Relaxed structures from a DFT study of Ti(N(CH3)2)Cl2 adsorbed on Al-terminated γ-TiAl(110)

They can include metastable forms and reference structures, such as a clean host or a free molecule. Learned potentials proposed many of the starting structures, and made any amorphous part.

A slab (Al48C2Cl2H6NTi37), relaxed in rev-vdW-DF2 with the first 48 atoms held:
96
Lattice="12.1905 0 0 -4.0635 11.2331 0 0 0 25" pbc="T T F"
Al 0 1.404 6
Al 4.064 1.404 6
Al 8.127 1.404 6
Al 0 4.212 6
Al 4.064 4.212 6
Al 8.127 4.212 6
Al 0 7.021 6
Al 4.064 7.021 6
Al 8.127 7.021 6
Al 0 9.829 6
Al 4.064 9.829 6
Al 8.127 9.829 6
Ti 2.032 0 7.404
Ti 6.095 0 7.404
Ti 10.159 0 7.404
Ti 2.032 2.808 7.404
Ti 6.095 2.808 7.404
Ti 10.159 2.808 7.404
Ti -2.032 5.617 7.404
Ti 2.032 5.617 7.404
Ti 6.095 5.617 7.404
Ti -2.032 8.425 7.404
Ti 2.032 8.425 7.404
Ti 6.095 8.425 7.404
Al 0 1.404 8.808
Al 4.064 1.404 8.808
Al 8.127 1.404 8.808
Al 0 4.212 8.808
Al 4.064 4.212 8.808
Al 8.127 4.212 8.808
Al 0 7.021 8.808
Al 4.064 7.021 8.808
Al 8.127 7.021 8.808
Al 0 9.829 8.808
Al 4.064 9.829 8.808
Al 8.127 9.829 8.808
Ti 2.032 0 10.212
Ti 6.095 0 10.212
Ti 10.159 0 10.212
Ti 2.032 2.808 10.212
Ti 6.095 2.808 10.212
Ti 10.159 2.808 10.212
Ti -2.032 5.617 10.212
Ti 2.032 5.617 10.212
Ti 6.095 5.617 10.212
Ti -2.032 8.425 10.212
Ti 2.032 8.425 10.212
Ti 6.095 8.425 10.212
Al 0 1.41 11.63
Al 4.062 1.399 11.633
Al 8.128 1.4 11.629
Al 0.004 4.223 11.635
Al 4.062 4.214 11.627
Al 8.126 4.212 11.633
Al 0.005 7.029 11.644
Al 8.123 7.007 11.627
Al 0.002 9.82 11.633
Al 4.062 9.819 11.629
Al 8.125 9.836 11.621
Al 4.063 7.027 11.652
Ti 2.02 0 13.037
Ti 10.164 0 13.041
Ti 2.026 2.819 13.041
Ti 6.106 2.789 13.033
Ti 10.154 2.813 13.034
Ti -2.09 8.418 13.027
Ti 6.143 8.418 13.033
Ti 2.024 11.209 13.045
Ti -2.027 5.628 13.06
Ti 2.034 5.644 13.085
Ti 6.084 5.617 13.058
Ti 2.045 8.411 13.161
Al 8.139 1.401 14.349
Al 4.083 4.176 14.322
Al -0.062 9.831 14.331
Al 4.123 9.845 14.337
Al -0.006 1.41 14.353
Al 4.056 1.393 14.354
Al -0.006 4.213 14.355
Al 8.123 4.21 14.36
Al 8.119 7.008 14.385
Al 8.124 9.836 14.365
Al -0.074 7.034 14.476
Al 4.158 6.991 14.543
Ti 2.143 8.354 15.926
N 3.752 7.127 16.488
H 2.522 5.388 16.593
H 5.23 8.636 16.779
Cl 0.256 7.287 16.897
Cl 2.573 10.245 17.089
C 3.32 5.884 17.162
H 4.173 5.185 17.25
C 4.837 7.744 17.284
H 5.667 7.023 17.402
H 2.947 6.1 18.178
H 4.474 8.036 18.284

A slab (Al48C2Cl2H6NTi37, net moment 0.2 μB), relaxed in rev-vdW-DF2 with the first 48 atoms held:
96
Lattice="12.1905 0 0 -4.0635 11.2331 0 0 0 25" pbc="T T F"
Al 0 1.404 6
Al 4.064 1.404 6
Al 8.127 1.404 6
Al 0 4.212 6
Al 4.064 4.212 6
Al 8.127 4.212 6
Al 0 7.021 6
Al 4.064 7.021 6
Al 8.127 7.021 6
Al 0 9.829 6
Al 4.064 9.829 6
Al 8.127 9.829 6
Ti 2.032 0 7.404
Ti 6.095 0 7.404
Ti 10.159 0 7.404
Ti 2.032 2.808 7.404
Ti 6.095 2.808 7.404
Ti 10.159 2.808 7.404
Ti -2.032 5.617 7.404
Ti 2.032 5.617 7.404
Ti 6.095 5.617 7.404
Ti -2.032 8.425 7.404
Ti 2.032 8.425 7.404
Ti 6.095 8.425 7.404
Al 0 1.404 8.808
Al 4.064 1.404 8.808
Al 8.127 1.404 8.808
Al 0 4.212 8.808
Al 4.064 4.212 8.808
Al 8.127 4.212 8.808
Al 0 7.021 8.808
Al 4.064 7.021 8.808
Al 8.127 7.021 8.808
Al 0 9.829 8.808
Al 4.064 9.829 8.808
Al 8.127 9.829 8.808
Ti 2.032 0 10.212
Ti 6.095 0 10.212
Ti 10.159 0 10.212
Ti 2.032 2.808 10.212
Ti 6.095 2.808 10.212
Ti 10.159 2.808 10.212
Ti -2.032 5.617 10.212
Ti 2.032 5.617 10.212
Ti 6.095 5.617 10.212
Ti -2.032 8.425 10.212
Ti 2.032 8.425 10.212
Ti 6.095 8.425 10.212
Al 0.002 1.417 11.627
Al 4.061 1.405 11.633
Al 8.128 1.404 11.628
Al 4.069 4.201 11.63
Al 8.122 4.211 11.633
Al -0.006 7.008 11.64
Al 4.076 7.03 11.626
Al 8.122 7.015 11.627
Al -0.004 9.817 11.629
Al 4.067 9.832 11.634
Al 8.129 9.834 11.624
Al 0 4.227 11.664
Ti 10.164 0.019 13.035
Ti 2.122 5.616 13.047
Ti 6.076 5.615 13.029
Ti -2.046 8.398 13.04
Ti 2.043 8.409 13.04
Ti -2.018 11.225 13.029
Ti 2.015 11.221 13.036
Ti 2.025 2.831 13.069
Ti 6.108 2.804 13.051
Ti 10.159 2.838 13.078
Ti 10.08 5.597 13.141
Ti 6.12 8.434 13.051
Al 0.018 1.397 14.325
Al 8.113 1.379 14.335
Al 0.032 7.015 14.325
Al 4.071 9.829 14.347
Al 8.12 9.854 14.335
Al 4.064 1.402 14.359
Al 4.086 4.202 14.39
Al 4.095 7.035 14.374
Al 8.065 7.053 14.439
Al -0.005 9.808 14.357
Al 8.025 4.182 14.5
Al 0.095 4.229 14.561
Ti 10.139 5.544 15.828
N -0.372 4.412 16.487
H 10.887 2.502 16.632
Cl 8.473 4.068 16.84
H 0.788 6.178 16.811
Cl 9.082 7.382 16.811
C -0.622 3.144 17.205
C 0.528 5.238 17.321
H 0.33 2.604 17.364
H 1.473 4.698 17.522
H -1.081 3.334 18.191
H 0.058 5.481 18.291

A slab (Al48C2Cl2H6NTi37), relaxed in rev-vdW-DF2 with the first 48 atoms held:
96
Lattice="12.1905 0 0 -4.0635 11.2331 0 0 0 25" pbc="T T F"
Al 0 1.404 6
Al 4.064 1.404 6
Al 8.127 1.404 6
Al 0 4.212 6
Al 4.064 4.212 6
Al 8.127 4.212 6
Al 0 7.021 6
Al 4.064 7.021 6
Al 8.127 7.021 6
Al 0 9.829 6
Al 4.064 9.829 6
Al 8.127 9.829 6
Ti 2.032 0 7.404
Ti 6.095 0 7.404
Ti 10.159 0 7.404
Ti 2.032 2.808 7.404
Ti 6.095 2.808 7.404
Ti 10.159 2.808 7.404
Ti -2.032 5.617 7.404
Ti 2.032 5.617 7.404
Ti 6.095 5.617 7.404
Ti -2.032 8.425 7.404
Ti 2.032 8.425 7.404
Ti 6.095 8.425 7.404
Al 0 1.404 8.808
Al 4.064 1.404 8.808
Al 8.127 1.404 8.808
Al 0 4.212 8.808
Al 4.064 4.212 8.808
Al 8.127 4.212 8.808
Al 0 7.021 8.808
Al 4.064 7.021 8.808
Al 8.127 7.021 8.808
Al 0 9.829 8.808
Al 4.064 9.829 8.808
Al 8.127 9.829 8.808
Ti 2.032 0 10.212
Ti 6.095 0 10.212
Ti 10.159 0 10.212
Ti 2.032 2.808 10.212
Ti 6.095 2.808 10.212
Ti 10.159 2.808 10.212
Ti -2.032 5.617 10.212
Ti 2.032 5.617 10.212
Ti 6.095 5.617 10.212
Ti -2.032 8.425 10.212
Ti 2.032 8.425 10.212
Ti 6.095 8.425 10.212
Al -0.004 1.391 11.627
Al 4.069 1.412 11.644
Al -0.003 4.219 11.621
Al 4.066 4.203 11.633
Al 8.126 4.202 11.629
Al 0 7.027 11.63
Al 4.062 7.016 11.633
Al 8.128 7.016 11.628
Al 0.004 9.839 11.636
Al 4.062 9.831 11.627
Al 8.126 9.829 11.633
Al 8.127 1.411 11.652
Ti 1.972 2.801 13.027
Ti 10.206 2.801 13.034
Ti -2.028 5.616 13.042
Ti 2.019 5.616 13.037
Ti 6.088 5.592 13.046
Ti -2.037 8.429 13.033
Ti 2.025 8.435 13.041
Ti 6.107 8.405 13.033
Ti 2.036 0.012 13.06
Ti 6.096 0.028 13.085
Ti 10.148 -0.001 13.058
Ti 6.109 2.795 13.161
Al 4.002 4.215 14.331
Al 8.187 4.229 14.34
Al 8.14 7.018 14.349
Al 4.083 9.792 14.321
Al -0.008 1.391 14.385
Al -0.003 4.219 14.365
Al -0.006 7.027 14.353
Al 4.056 7.009 14.354
Al -0.006 9.83 14.355
Al 8.123 9.827 14.36
Al 3.989 1.418 14.475
Al 8.221 1.373 14.542
Ti 6.208 2.738 15.924
N 7.809 1.502 16.486
H 2.501 11.005 16.577
H 9.298 2.997 16.789
Cl 4.314 1.687 16.899
Cl 6.675 4.628 17.078
C 7.365 0.258 17.152
H 4.149 10.783 17.237
C 8.898 2.104 17.288
H 9.722 1.376 17.402
H 6.991 0.47 18.168
H 8.536 2.393 18.289

A slab (Al48C2Cl2H6NTi37), relaxed in rev-vdW-DF2 with the first 48 atoms held:
96
Lattice="12.1905 0 0 -4.0635 11.2331 0 0 0 25" pbc="T T F"
Al 0 1.404 6
Al 4.064 1.404 6
Al 8.127 1.404 6
Al 0 4.212 6
Al 4.064 4.212 6
Al 8.127 4.212 6
Al 0 7.021 6
Al 4.064 7.021 6
Al 8.127 7.021 6
Al 0 9.829 6
Al 4.064 9.829 6
Al 8.127 9.829 6
Ti 2.032 0 7.404
Ti 6.095 0 7.404
Ti 10.159 0 7.404
Ti 2.032 2.808 7.404
Ti 6.095 2.808 7.404
Ti 10.159 2.808 7.404
Ti -2.032 5.617 7.404
Ti 2.032 5.617 7.404
Ti 6.095 5.617 7.404
Ti -2.032 8.425 7.404
Ti 2.032 8.425 7.404
Ti 6.095 8.425 7.404
Al 0 1.404 8.808
Al 4.064 1.404 8.808
Al 8.127 1.404 8.808
Al 0 4.212 8.808
Al 4.064 4.212 8.808
Al 8.127 4.212 8.808
Al 0 7.021 8.808
Al 4.064 7.021 8.808
Al 8.127 7.021 8.808
Al 0 9.829 8.808
Al 4.064 9.829 8.808
Al 8.127 9.829 8.808
Ti 2.032 0 10.212
Ti 6.095 0 10.212
Ti 10.159 0 10.212
Ti 2.032 2.808 10.212
Ti 6.095 2.808 10.212
Ti 10.159 2.808 10.212
Ti -2.032 5.617 10.212
Ti 2.032 5.617 10.212
Ti 6.095 5.617 10.212
Ti -2.032 8.425 10.212
Ti 2.032 8.425 10.212
Ti 6.095 8.425 10.212
Al -0.001 1.403 11.632
Al 4.07 1.41 11.622
Al 8.123 1.389 11.633
Al -0.001 4.211 11.626
Al 4.064 4.225 11.633
Al 8.128 4.208 11.629
Al -0.007 7.027 11.634
Al 4.057 7.026 11.642
Al 8.14 7.013 11.623
Al 0 9.83 11.63
Al 4.058 9.811 11.649
Al 8.136 9.84 11.626
Ti 2.048 0.011 13.042
Ti 2.04 2.826 13.031
Ti 6.105 2.801 13.039
Ti 10.143 2.792 13.028
Ti -2.022 5.608 13.047
Ti 6.123 5.63 13.043
Ti -2.052 8.426 13.033
Ti 6.179 8.425 13.034
Ti 2.008 5.645 13.059
Ti 2.051 11.203 13.071
Ti 6.081 11.209 13.062
Ti 1.959 8.431 13.16
Al 0.004 1.398 14.347
Al 4.054 1.44 14.327
Al -0.025 4.169 14.324
Al 4.079 4.236 14.345
Al 4.118 7.024 14.331
Al 8.128 1.394 14.366
Al 8.136 4.208 14.354
Al 8.161 7.013 14.376
Al 8.147 9.841 14.379
Al -0.104 9.88 14.442
Al -0.078 6.962 14.525
Al 4.137 9.794 14.486
Ti 1.871 8.428 15.841
N 0.395 7.109 16.454
H 2.42 6.43 16.627
H 1.241 5.164 16.823
Cl 0.554 10.209 16.76
H -1.463 8.026 16.851
Cl 3.845 9.366 16.875
C 1.397 6.235 17.058
C -0.757 7.339 17.338
H -1.28 6.386 17.536
H 1.455 6.38 18.149
H -0.442 7.783 18.298
